Relaxed structures from a DFT study of an N dangling bond (backed by three Ga) near the interface of Al2SiO5 on GaN(0001)

They can include metastable forms and reference structures, such as a clean host or a free molecule. Learned potentials proposed many of the starting structures, and made any amorphous part.

A periodic cell (Al60Ga150H7N150O152Si30, charge -1), relaxed in HSE06:
549
Lattice="11.037 11.47 0 -11.92 11.47 0 0.5053 -0.5656 23.5528" pbc="T T T"
N 3.143 12.397 0.043
N 0.47 1.665 0.073
N 2.699 3.964 0.098
N -3.406 5.551 0.089
N -1.196 7.845 0.077
N -4.244 8.601 0.063
N 7.239 8.604 0.059
N -10.482 10.137 0.059
N 0.994 10.135 0.054
N -2.101 10.87 0.089
N 9.381 10.871 0.09
N -8.332 12.392 0.051
N 0.024 13.134 0.073
N 2.255 15.435 0.107
N -1.635 19.32 0.077
N -3.845 17.018 0.183
Ga -3.462 12.209 0.498
Ga 8.016 12.191 0.498
Ga -6.532 12.968 0.508
Ga 4.943 12.962 0.497
Ga -4.337 15.269 0.515
Ga 3.189 19.005 0.546
Ga 1.426 5.298 0.637
Ga -1.606 6.006 0.624
Ga -4.788 6.823 0.635
Ga 3.648 7.534 0.55
Ga -5.63 9.837 0.571
Ga 5.855 9.818 0.57
Ga -8.662 10.558 0.607
Ga 2.817 10.557 0.602
Ga 7.131 15.201 0.553
Ga -7.398 15.99 0.584
Ga 4.065 15.985 0.591
Ga -2.11 17.46 0.604
Ga -5.171 18.245 0.606
Ga -0.792 3.002 0.655
Ga 0.588 8.33 0.664
Ga -2.544 9.083 0.731
Ga -11.811 11.379 0.727
Ga -0.336 11.382 0.725
Ga -9.671 13.664 0.701
Ga 1.796 13.665 0.7
Ga -1.246 14.48 0.653
Ga 0.971 16.771 0.65
Ga 0.137 19.797 0.671
Ga -2.984 20.542 0.733
N -3.879 3.739 2.522
N -7.861 7.562 2.545
N 3.609 7.564 2.544
N -5.631 9.88 2.538
N 5.845 9.886 2.535
N -3.448 12.152 2.485
N 8.028 12.16 2.484
N -6.527 12.909 2.49
N 4.955 12.917 2.482
N -4.331 15.18 2.537
N -0.79 2.98 2.601
N 1.427 5.295 2.589
N -1.654 6.038 2.58
N -4.756 6.808 2.592
N 0.56 8.332 2.597
N -2.532 9.097 2.647
N -8.721 10.618 2.569
N 2.757 10.618 2.564
N -11.824 11.381 2.644
N -0.346 11.377 2.643
N -9.629 13.663 2.625
N 1.851 13.662 2.625
N -1.231 14.448 2.602
N -7.41 15.968 2.559
N 4.072 15.967 2.562
N 0.994 16.764 2.6
N -2.066 17.519 2.604
N -5.216 18.298 2.607
N 0.125 19.808 2.604
N -2.973 20.572 2.651
Ga -3.873 16.993 3.111
Ga -2.569 2.466 3.177
Ga 2.756 3.999 3.196
Ga -0.334 4.766 3.217
Ga -3.434 5.524 3.186
Ga -6.535 6.288 3.176
Ga 4.95 6.291 3.171
Ga 1.884 7.062 3.238
Ga -1.205 7.816 3.236
Ga -4.324 8.593 3.208
Ga 7.153 8.589 3.207
Ga -7.398 9.34 3.182
Ga 4.082 9.339 3.179
Ga -10.475 10.116 3.243
Ga 1.004 10.115 3.239
Ga -2.13 10.899 3.226
Ga 9.349 10.895 3.227
Ga -5.203 11.659 3.172
Ga 6.273 11.657 3.17
Ga -8.274 12.395 3.202
Ga 3.203 12.395 3.198
Ga -3.016 13.938 3.176
Ga -6.082 14.697 3.165
Ga 5.393 14.697 3.165
Ga 2.311 15.467 3.2
Ga -0.778 16.24 3.22
Ga 1.442 18.533 3.24
Ga -1.644 19.284 3.241
Ga 0.529 1.701 3.255
Ga 0.083 13.173 3.252
N -2.555 2.464 5.135
N -3.431 5.524 5.145
N -6.531 6.29 5.137
N 4.941 6.289 5.139
N -7.406 9.351 5.149
N 4.072 9.352 5.146
N -5.199 11.651 5.137
N 6.279 11.654 5.135
N -2.993 13.928 5.14
N -6.092 14.698 5.132
N 5.394 14.7 5.126
N -3.872 16.994 5.121
N 0.538 1.696 5.201
N 2.742 3.989 5.158
N -0.335 4.759 5.164
N 1.868 7.062 5.184
N -1.21 7.828 5.183
N -4.322 8.593 5.162
N 7.158 8.6 5.167
N -10.489 10.123 5.192
N 0.989 10.12 5.188
N -2.114 10.889 5.175
N 9.365 10.894 5.175
N -8.289 12.4 5.163
N 3.192 12.4 5.159
N 0.099 13.163 5.2
N 2.305 15.458 5.161
N -0.771 16.225 5.172
N 1.429 18.533 5.188
N -1.649 19.305 5.192
Ga 6.714 6.794 5.747
Ga -4.321 15.214 5.748
Ga 0.095 -0.09 5.83
Ga 2.313 2.21 5.81
Ga -0.791 2.977 5.787
Ga -3.881 3.736 5.766
Ga 4.511 4.51 5.769
Ga 1.433 5.271 5.793
Ga -1.661 6.036 5.776
Ga -4.77 6.8 5.767
Ga -7.835 7.568 5.797
Ga 3.646 7.567 5.794
Ga 0.557 8.342 5.826
Ga -2.554 9.1 5.794
Ga 8.925 9.101 5.795
Ga -5.649 9.868 5.789
Ga 5.83 9.866 5.787
Ga -8.722 10.619 5.821
Ga 2.757 10.618 5.818
Ga -0.347 11.38 5.828
Ga -3.437 12.161 5.794
Ga 8.041 12.16 5.793
Ga -6.527 12.926 5.779
Ga 4.951 12.925 5.778
Ga 1.87 13.678 5.809
Ga -1.233 14.446 5.786
Ga 4.07 15.979 5.771
Ga 0.991 16.741 5.795
Ga -2.11 17.504 5.759
Ga 0.114 19.812 5.829
N -0.784 2.977 7.738
N -3.879 3.733 7.721
N 4.5 4.511 7.726
N 1.434 5.275 7.742
N -1.649 6.039 7.72
N -4.775 6.798 7.72
N 6.703 6.798 7.71
N -7.833 7.564 7.744
N 3.643 7.565 7.742
N -2.55 9.094 7.749
N -5.654 9.869 7.745
N 5.823 9.872 7.744
N -3.426 12.157 7.746
N 8.053 12.16 7.745
N -6.539 12.931 7.729
N 4.939 12.933 7.727
N -1.224 14.446 7.739
N -4.321 15.203 7.713
N 4.062 15.981 7.726
N 0.995 16.745 7.744
N -2.091 17.509 7.713
N 0.087 -0.094 7.797
N 2.304 2.204 7.782
N 0.566 8.358 7.78
N 8.928 9.097 7.752
N -8.732 10.616 7.788
N 2.746 10.616 7.785
N -0.354 11.374 7.795
N 1.864 13.673 7.781
N 0.127 19.829 7.784
Ga -3.429 5.534 8.304
Ga -5.206 11.667 8.343
Ga 6.273 11.667 8.343
Ga -0.771 16.231 8.347
Ga -3.871 17.004 8.295
Ga 0.522 1.698 8.39
Ga -2.544 2.475 8.372
Ga 2.752 4.005 8.388
Ga -0.327 4.76 8.353
Ga -6.535 6.281 8.397
Ga 4.946 6.282 8.39
Ga 1.888 7.058 8.384
Ga -1.206 7.825 8.359
Ga -4.326 8.581 8.357
Ga 7.151 8.579 8.351
Ga -7.41 9.328 8.425
Ga 4.068 9.328 8.423
Ga -2.131 10.869 8.421
Ga 9.347 10.869 8.422
Ga -8.28 12.393 8.408
Ga 3.198 12.393 8.407
Ga 0.08 13.168 8.389
Ga -2.987 13.947 8.366
Ga -6.097 14.719 8.354
Ga 5.38 14.718 8.36
Ga 2.31 15.475 8.387
Ga 1.447 18.528 8.385
Ga -1.649 19.293 8.354
Ga -10.49 10.138 8.47
Ga 0.989 10.138 8.468
N -3.406 5.546 10.231
N -3.848 17.017 10.226
N -2.53 2.493 10.334
N -0.313 4.755 10.305
N 1.892 7.054 10.318
N -1.173 7.812 10.296
N -4.339 8.568 10.297
N 7.138 8.569 10.294
N -5.211 11.697 10.268
N 6.267 11.699 10.267
N -2.972 13.962 10.33
N -6.107 14.736 10.305
N 5.372 14.736 10.308
N -0.754 16.225 10.301
N 1.452 18.524 10.318
N -1.614 19.282 10.294
N 0.502 1.694 10.356
N 2.737 4.005 10.359
N -6.541 6.258 10.357
N 4.937 6.258 10.353
N -7.411 9.298 10.379
N 4.068 9.298 10.378
N -2.172 10.859 10.402
N 9.306 10.86 10.404
N -8.282 12.387 10.38
N 3.197 12.386 10.379
N 0.062 13.163 10.354
N 2.297 15.474 10.357
N -10.503 10.172 10.486
N 0.976 10.171 10.483
Ga -1.649 6.039 10.845
Ga -4.323 15.264 10.846
Ga -2.091 17.509 10.84
Ga 2.287 2.205 10.883
Ga -3.882 3.794 10.851
Ga -4.761 6.777 10.883
Ga 6.717 6.777 10.878
Ga 0.58 8.323 10.939
Ga -5.636 9.884 10.894
Ga 5.842 9.884 10.892
Ga -6.517 12.94 10.935
Ga 4.961 12.938 10.936
Ga 1.845 13.675 10.882
Ga 0.138 19.792 10.937
Ga -0.779 3.007 10.973
Ga 4.497 4.506 11.036
Ga 1.43 5.301 10.954
Ga -2.571 9.018 10.994
Ga 8.906 9.017 10.991
Ga -0.437 11.409 11.041
Ga 11.041 11.409 11.043
Ga -3.483 12.188 10.956
Ga 7.995 12.188 10.959
Ga -1.221 14.477 10.968
Ga 4.055 15.976 11.038
Ga 0.987 16.77 10.95
Ga -7.844 7.52 11.105
Ga 3.635 7.52 11.103
Ga -8.665 10.593 11.109
Ga 2.813 10.592 11.108
H -2.459 8.651 12.478
H -2.909 20.118 12.476
O -5.476 10.338 12.607
O 5.997 10.347 12.604
O 2.231 2.094 12.745
O -3.91 3.833 12.699
O -1.687 5.672 12.69
O -4.629 6.41 12.669
O 0.953 8.185 12.749
O 1.789 13.564 12.744
O -4.349 15.303 12.695
O -2.128 17.142 12.686
O -5.072 17.882 12.667
O 0.517 19.654 12.748
O -3.579 12.56 12.826
O 7.898 12.565 12.827
O -6.465 13.296 12.796
O 5.01 13.297 12.796
O -0.398 0.386 12.896
O -0.373 3.163 12.88
O 4.156 4.163 12.91
O 1.178 5.457 12.855
O 3.554 7.074 12.88
O -8.186 10.454 12.879
O 3.289 10.452 12.878
O -0.838 11.851 12.894
O -0.817 14.63 12.877
O 3.714 15.633 12.911
O 0.737 16.925 12.852
O 3.115 18.543 12.882
Al -4.809 13.74 13.414
Al 6.665 13.74 13.416
Al 0.614 1.782 13.512
Al -0.344 4.836 13.485
Al -3.283 5.432 13.497
Al 0.171 13.25 13.51
Al -0.785 16.304 13.479
Al -3.726 16.907 13.489
Al -8.056 13.713 13.599
Al 3.42 13.714 13.6
Al 2.15 6.65 13.785
Al 1.705 18.122 13.781
Al -2.42 11.659 13.876
Al 9.057 11.668 13.879
O -3.338 10.095 13.996
O 8.138 10.105 13.989
Si -5.022 10.076 14.09
Si 6.454 10.083 14.087
Si 0.551 8.817 14.179
Si 0.109 20.287 14.177
Al -5.118 7.042 14.272
Al 6.362 7.047 14.271
Si 4.278 4.767 14.439
O -10.138 10.193 14.446
O 1.336 10.197 14.446
Si -8.609 10.801 14.376
Si 2.866 10.801 14.375
Si 3.834 16.237 14.439
O -0.984 8.885 14.467
O -1.427 20.368 14.454
O -3.346 7.037 14.607
O -5.525 8.646 14.616
O 5.953 8.652 14.611
O -8.469 12.37 14.642
O 3.01 12.369 14.641
O -3.786 18.518 14.601
O 5.558 5.608 14.825
Al -2.643 8.637 14.837
Al 8.835 8.647 14.83
O 5.117 17.073 14.827
O -2.711 4.487 14.868
O -3.167 15.967 14.865
O 2.952 5.511 15.093
O 1.153 7.535 15.07
O -4.801 13.876 15.087
O 6.666 13.882 15.087
O -7.824 14.725 15.128
O 3.649 14.726 15.13
O 2.511 16.985 15.093
O 0.702 19.001 15.067
O 0.781 1.716 15.184
O -5.435 11.181 15.158
O 6.039 11.186 15.158
O 0.339 13.184 15.182
O -0.282 5.253 15.26
O -0.726 16.714 15.254
O -2.201 12.221 15.454
O 9.268 12.24 15.456
O -7.918 10.289 15.833
O 3.557 10.288 15.832
Si -1.708 4.762 16.025
Si -2.155 16.227 16.016
Al 0.107 6.759 16.435
O -2.861 9.24 16.404
O 8.619 9.267 16.392
Al -0.342 18.223 16.434
Al 1.086 0.845 16.577
Al -6.294 11.096 16.647
Al 5.177 11.102 16.646
Al 0.636 12.3 16.571
Si -5.235 13.909 16.584
Si 6.234 13.912 16.584
Al -8.265 13.872 16.741
Al 3.191 13.878 16.743
O -1.372 3.375 16.845
O -6.6 12.987 16.828
O 4.869 12.993 16.836
O -1.819 14.826 16.812
O -10.691 10.598 16.881
O 0.785 10.586 16.88
O 1.335 14.982 16.945
O -2.212 17.58 16.948
O 1.766 3.519 16.959
Al 2.782 5.045 16.965
O -1.775 6.114 16.954
Al -2.427 12.829 17.001
Al 9.05 12.827 17.012
Al 2.34 16.516 16.961
O -5.319 15.355 17.233
O 6.155 15.36 17.233
O -9.21 12.463 17.301
O 2.259 12.456 17.298
O 1.471 6.188 17.419
O -0.307 8.162 17.389
Al -8.808 10.645 17.384
Al 2.666 10.641 17.384
O 1.032 17.661 17.411
O -0.747 19.638 17.377
O -4.135 13.079 17.533
O 7.337 13.087 17.536
Al 0.231 3.249 17.688
O 4.007 3.883 17.741
O 3.892 6.609 17.684
O -4.762 6.767 17.749
O 6.719 6.783 17.729
Al -0.214 14.714 17.658
O 3.562 15.357 17.747
O 3.457 18.08 17.69
Si -3.324 9.702 17.823
Si 8.154 9.708 17.816
O -4.935 10.135 17.761
O 6.543 10.145 17.763
O -0.166 1.396 17.873
O -0.611 12.863 17.864
Si 0.406 9.43 17.97
Si -0.034 20.903 17.962
Al -3.041 6.731 18.23
O -9.442 9.058 18.181
O 2.035 9.056 18.191
O -7.253 10.802 18.204
O 4.221 10.803 18.203
O -2.54 11.187 18.22
O 8.937 11.196 18.221
Al -3.484 18.201 18.228
Al 1.982 18.797 18.448
Si -6.155 6.895 18.528
Si 5.326 6.891 18.514
Al 2.425 7.324 18.456
Al -6.364 15.542 18.611
Al 5.11 15.552 18.606
O -3.021 8.443 18.804
O 8.461 8.447 18.787
O -0.162 4.103 19.143
O -0.618 15.597 19.082
Al 5.447 10.05 19.211
Al -6.025 10.06 19.218
O -0.223 10.207 19.2
Al -1.165 11.628 19.25
Al 10.316 11.624 19.249
O -0.663 21.674 19.196
O -2.636 5.311 19.274
O -6.499 8.305 19.265
O 4.972 8.301 19.252
O -3.083 16.788 19.27
Al -4.385 13.202 19.404
Al 7.098 13.204 19.403
O -2.312 2.546 19.452
O 5.372 5.587 19.535
O -2.765 14.03 19.456
O -5.761 14.245 19.631
O 5.75 14.287 19.648
O 4.926 17.055 19.557
Si -1.705 4.088 19.66
Si -2.141 15.57 19.652
O -4.813 11.537 19.974
O 6.666 11.553 19.986
O 1.641 18.432 20.048
O 2.071 6.951 20.057
O -0.792 0.903 20.901
O -1.234 12.38 20.895
O -6.125 10.014 21.081
O 5.348 10.015 21.07
O 1.411 2.572 21.329
O -1.34 3.812 21.287
O 2.332 4.721 21.329
O -2.09 7.303 21.32
O 8.031 9.826 21.349
O -10.181 11.099 21.321
O 1.291 11.094 21.322
O -4.264 13.447 21.339
O 7.227 13.471 21.347
O 0.987 14.037 21.333
O -1.733 15.277 21.26
O 1.888 16.194 21.329
O -2.501 18.807 21.286
O -5.135 7.492 21.366
O 6.35 7.495 21.358
O 2.925 9.041 21.378
O -8.548 9.054 21.379
O -3.444 9.836 21.357
O -7.338 13.996 21.428
O 4.168 14.088 21.43
Al -2.038 2.146 21.538
Al -5.833 5.878 21.525
Al 5.665 5.877 21.544
O 0.287 6.023 21.486
Si 2.422 6.352 21.506
O 4.051 6.684 21.509
O 0.234 8.642 21.468
Si -4.722 10.791 21.485
Si 6.756 10.78 21.482
Al -2.487 13.642 21.538
Si -5.715 14.37 21.531
Si 5.796 14.411 21.525
O -5.327 15.912 21.478
O 6.236 15.956 21.509
O -0.102 17.517 21.505
Si 1.944 17.827 21.507
O 3.591 18.156 21.522
O -0.192 20.119 21.469
Al 0.47 4.233 21.604
Al -6.878 8.438 21.555
Al 4.608 8.436 21.552
Al 0.032 15.706 21.635
Al -3.556 8.126 21.72
Al 7.938 8.109 21.724
Al 0.829 0.992 21.771
Al 3.053 3.193 21.808
Si -9.955 9.596 21.838
Si 1.518 9.59 21.834
Al 0.382 12.465 21.769
Al 2.611 14.678 21.815
Si -0.604 7.313 21.875
Si -1.037 18.792 21.882
H -2.941 5 22.623
H -1.592 10.226 22.625
H 9.89 10.218 22.627
H -7.875 11.839 22.586
H 3.593 11.833 22.578
N -4.743 11.122 23.259
N 6.736 11.126 23.251
N -2.01 1.932 23.435
N 2.317 6.524 23.378
N -2.451 13.401 23.425
N -5.612 14.15 23.422
N 5.874 14.162 23.427
N 1.874 17.995 23.392
N 0.213 4.172 23.535
N -6.009 5.716 23.547
N 5.475 5.722 23.548
N -6.85 8.741 23.514
N 4.628 8.743 23.508
N -0.225 15.644 23.544
